Relaxed crystal structures

SiTe2 (Ibam), relaxed in rev-vdW-DF2:
{"group": "Ibam", "cell": {"a": 9.346, "b": 6.702, "c": 6.437}, "sites": [["Si", "4a", 0, 0, 0.25], ["Te", "8j", 0.1363, 0.2265, 0]]}

Si2Te3 (C2/c), relaxed in rev-vdW-DF2:
{"group": "C2/c", "cell": {"a": 13.365, "b": 7.019, "c": 6.838, "beta": 87.94}, "sites": [["Si", "8f", 0.0714, 0.0787, 0.0539], ["Te", "4e", 0, 0.3592, 0.25], ["Te", "8f", 0.1725, 0.8344, 0.2467]]}

Si2Te3 (C2/c), relaxed in r2SCAN:
{"group": "C2/c", "cell": {"a": 14.028, "b": 7.331, "c": 6.913, "beta": 93.1}, "sites": [["Si", "8f", 0.0678, 0.074, 0.0662], ["Te", "4e", 0, 0.3377, 0.25], ["Te", "8f", 0.1638, 0.849, 0.282]]}

HgTe (Pnma), relaxed in rev-vdW-DF2:
{"group": "Pnma", "cell": {"a": 8.004, "b": 6.89, "c": 4.637}, "sites": [["Hg", "4c", 0.1125, 0.25, 0.2493], ["Te", "4c", 0.3619, 0.25, 0.6532]]}

Ge2Te3 (C2/c), relaxed in rev-vdW-DF2:
{"group": "C2/c", "cell": {"a": 13.252, "b": 6.807, "c": 7.031, "beta": 84.52}, "sites": [["Ge", "8f", 0.0764, 0.0866, 0.0471], ["Te", "4e", 0, 0.385, 0.25], ["Te", "8f", 0.1804, 0.8201, 0.2242]]}

Si2Te3 (P6122), relaxed in rev-vdW-DF2:
{"group": "P6_122", "cell": {"a": 7.446, "c": 20.253}, "sites": [["Si", "12c", 0.1096, 0.8989, 0.0752], ["Te", "6a", 0.4213, 0, 0], ["Te", "12c", 0.1394, 0.3712, -0.0216]]}

Si2Te3 (R-3), relaxed in rev-vdW-DF2:
{"group": "R-3", "cell": {"a": 14.977, "c": 19.918}, "sites": [["Si", "18f", 0.2309, 0.4066, 0.0187], ["Si", "18f", 0.0824, 0.26, -0.0177], ["Si", "6c", 0, 0, 0.3958], ["Si", "6c", 0, 0, 0.2789], ["Te", "18f", -0.0122, 0.1615, 0.0878], ["Te", "18f", 0.3271, 0.3395, 0.0894], ["Te", "18f", 0.17, 0.503, 0.0951], ["Te", "18f", 0.3249, 0.4991, -0.0897]]}

Si2Te3 (P1), relaxed in rev-vdW-DF2:
{"group": "P1", "cell": {"a": 7.399, "b": 7.35, "c": 13.63, "alpha": 80.16, "beta": 79.96, "gamma": 109.31}, "sites": [["Si", "1a", 0.944, 0.832, 0], ["Si", "1a", 0.0584, 0.1664, 0.0022], ["Si", "1a", 0.876, 0.7362, 0.4064], ["Si", "1a", 0.8305, 0.9103, 0.2596], ["Si", "1a", 0.6786, 0.2598, 0.5777], ["Si", "1a", 0.8532, 0.2179, 0.4296], ["Si", "1a", 0.4155, 0.0341, 0.836], ["Si", "1a", 0.7477, 0.1297, 0.837], ["Te", "1a", 0.6764, 0.6513, 0.1652], ["Te", "1a", 0.3376, 0.3478, 0.8423], ["Te", "1a", 0.1705, 0.1756, 0.167], ["Te", "1a", 0.8182, 0.811, 0.8398], ["Te", "1a", 0.7605, 0.2621, -0.0023], ["Te", "1a", 0.2485, 0.7424, -0.0075], ["Te", "1a", 0.4107, 0.9241, 0.6692], ["Te", "1a", 0.1097, 0.5668, 0.3469], ["Te", "1a", 0.9435, 0.3976, 0.6725], ["Te", "1a", 0.5958, 0.0677, 0.3331], ["Te", "1a", 0.528, 0.5048, 0.5093], ["Te", "1a", 0.05, 0.0101, 0.4875]]}
